Relaxed structures: Bi(0001) on N-ended MoN(11−20) (δ-MoN structure)

The metal film is strained to fit the substrate, and the learned potential PET-MAD placed it. DFT then relaxed the substrate's upper half and the film's two nearest planes, with the rest of the film rigid.

The strained film alone (42 Bi atoms), relaxed in r2SCAN+rVV10:
42
Lattice="0 11.2597 0 -9.9133 5.6299 0 0 0 31.9504" pbc="T T F"
Bi -2.333 3.055 16.08
Bi -6.558 3.862 16.088
Bi -3.743 7.054 16.084
Bi -7.989 7.872 16.068
Bi -0.906 10.287 16.057
Bi -5.156 11.095 16.069
Bi -9.403 11.898 16.071
Bi -4.216 4.644 17.815
Bi -8.476 5.452 17.779
Bi -1.384 7.872 17.776
Bi -5.638 8.671 17.779
Bi -9.88 9.472 17.779
Bi -2.797 11.877 17.776
Bi -7.051 12.682 17.785
Bi -0.469 1.391 20.529
Bi -1.885 5.412 20.529
Bi -6.134 6.216 20.529
Bi -3.301 9.433 20.529
Bi -7.55 10.237 20.529
Bi -4.717 13.454 20.529
Bi -8.966 14.259 20.529
Bi -2.357 2.999 22.141
Bi -6.606 3.803 22.141
Bi -3.773 7.02 22.141
Bi -8.022 7.825 22.141
Bi -0.941 10.237 22.141
Bi -5.19 11.042 22.141
Bi -9.438 11.846 22.141
Bi -4.245 4.608 24.54
Bi -8.494 5.412 24.54
Bi -1.413 7.825 24.54
Bi -5.662 8.629 24.54
Bi -9.91 9.433 24.54
Bi -2.829 11.846 24.54
Bi -7.078 12.65 24.54
Bi -0.469 1.391 26.153
Bi -1.885 5.412 26.153
Bi -6.134 6.216 26.153
Bi -3.301 9.433 26.153
Bi -7.55 10.237 26.153
Bi -4.717 13.454 26.153
Bi -8.966 14.259 26.153

The substrate's slab alone (48 Mo and 48 N atoms), relaxed in r2SCAN+rVV10:
96
Lattice="0 11.2597 0 -9.9133 5.6299 0 0 0 31.9504" pbc="T T F"
N -6.488 4.157 5.532
N -1.544 4.157 5.5
N -8.37 6.97 5.5
N -3.426 6.971 5.532
N -6.488 9.786 5.532
N -1.544 9.787 5.5
N -8.37 12.6 5.5
N -3.426 12.601 5.532
Mo -4.841 2.771 5.676
Mo -0.164 5.536 5.665
Mo -5.072 5.586 5.676
Mo -9.75 8.351 5.664
Mo -4.841 8.401 5.676
Mo -5.072 11.216 5.676
Mo -0.164 11.166 5.665
Mo -9.75 13.98 5.664
Mo -7.399 5.643 6.649
Mo -7.399 11.273 6.649
Mo -2.515 2.829 6.65
Mo -2.515 8.459 6.65
N -0.862 1.497 6.86
N -4.073 4.258 6.889
Mo -2.449 5.629 6.88
N -5.841 7.072 6.888
N -0.862 7.127 6.86
Mo -7.465 8.444 6.882
N -9.052 9.941 6.861
N -4.073 9.887 6.889
Mo -2.449 11.259 6.88
N -5.841 12.702 6.888
Mo -7.465 14.074 6.882
N -9.052 15.571 6.861
N -1.652 4.091 8.288
N -6.608 4.269 8.288
Mo -4.957 5.61 8.288
Mo -0.136 5.639 8.288
N -8.261 6.906 8.288
N -3.305 7.084 8.288
Mo -4.957 8.425 8.288
Mo -9.777 8.454 8.288
N -1.652 9.72 8.288
N -6.608 9.899 8.288
Mo -4.957 11.239 8.288
Mo -0.136 11.269 8.288
N -8.261 12.536 8.288
N -3.305 12.714 8.288
Mo -9.777 14.084 8.288
Mo -4.957 14.054 8.288
Mo -2.41 5.639 9.601
Mo -7.503 8.454 9.601
Mo -2.41 11.269 9.601
Mo -7.503 14.084 9.601
N -4.139 4.27 9.745
N -5.774 7.085 9.745
N -4.139 9.9 9.745
N -5.774 12.715 9.745
N -0.763 1.442 9.776
Mo -2.594 2.82 9.762
Mo -7.319 5.634 9.762
N -0.763 7.072 9.776
Mo -2.594 8.449 9.762
N -9.15 9.887 9.777
Mo -7.319 11.264 9.762
N -9.15 15.517 9.777
N -6.638 4.123 11.149
N -3.275 6.938 11.149
N -6.638 9.753 11.149
N -3.275 12.568 11.149
Mo -0.041 2.834 11.2
Mo -4.799 2.881 11.222
Mo -9.87 5.652 11.199
Mo -5.113 5.696 11.221
Mo -4.799 8.511 11.222
Mo -0.041 8.464 11.2
Mo -9.87 11.282 11.199
Mo -5.113 11.326 11.221
N -0.989 4.212 12.44
N -8.921 7.027 12.443
N -0.989 9.842 12.44
N -8.921 12.657 12.443
Mo -2.508 2.806 12.497
N -3.949 4.287 12.51
Mo -7.403 5.622 12.498
Mo -2.44 5.613 12.482
N -5.962 7.102 12.51
Mo -7.472 8.428 12.482
Mo -2.508 8.436 12.497
N -3.949 9.916 12.51
Mo -2.44 11.243 12.482
Mo -7.403 11.252 12.498
N -5.962 12.732 12.51
Mo -7.472 14.058 12.482
N -2.331 1.367 13.701
N -2.331 6.997 13.701
N -7.58 9.813 13.702
N -7.58 15.443 13.702

The strained film alone (42 Bi atoms), relaxed in r2SCAN+rVV10:
42
Lattice="0 11.2597 0 -9.9133 5.6299 0 0 0 31.9504" pbc="T T F"
Bi -2.406 3.101 15.318
Bi -6.655 3.906 15.318
Bi -3.823 7.123 15.318
Bi -8.071 7.927 15.318
Bi -0.99 10.34 15.318
Bi -5.239 11.144 15.318
Bi -9.487 11.948 15.318
Bi -0.054 3.894 17.029
Bi -4.302 4.699 17.029
Bi -8.551 5.503 17.029
Bi -1.47 7.916 17.029
Bi -5.719 8.72 17.029
Bi -2.886 11.937 17.029
Bi -7.135 12.741 17.029
Bi -0.551 1.428 19.821
Bi -1.968 5.449 19.821
Bi -6.216 6.253 19.821
Bi -3.384 9.47 19.821
Bi -7.632 10.275 19.821
Bi -4.8 13.492 19.821
Bi -9.048 14.296 19.821
Bi -2.44 3.036 21.433
Bi -6.688 3.84 21.433
Bi -3.856 7.057 21.433
Bi -8.104 7.862 21.433
Bi -1.023 10.275 21.433
Bi -5.272 11.079 21.433
Bi -9.521 11.883 21.433
Bi -0.079 3.84 23.832
Bi -4.328 4.645 23.832
Bi -8.576 5.449 23.832
Bi -1.495 7.862 23.832
Bi -5.744 8.666 23.832
Bi -2.912 11.883 23.832
Bi -7.16 12.687 23.832
Bi -0.551 1.428 25.445
Bi -1.968 5.449 25.445
Bi -6.216 6.253 25.445
Bi -3.384 9.47 25.445
Bi -7.632 10.275 25.445
Bi -4.8 13.492 25.445
Bi -9.048 14.296 25.445
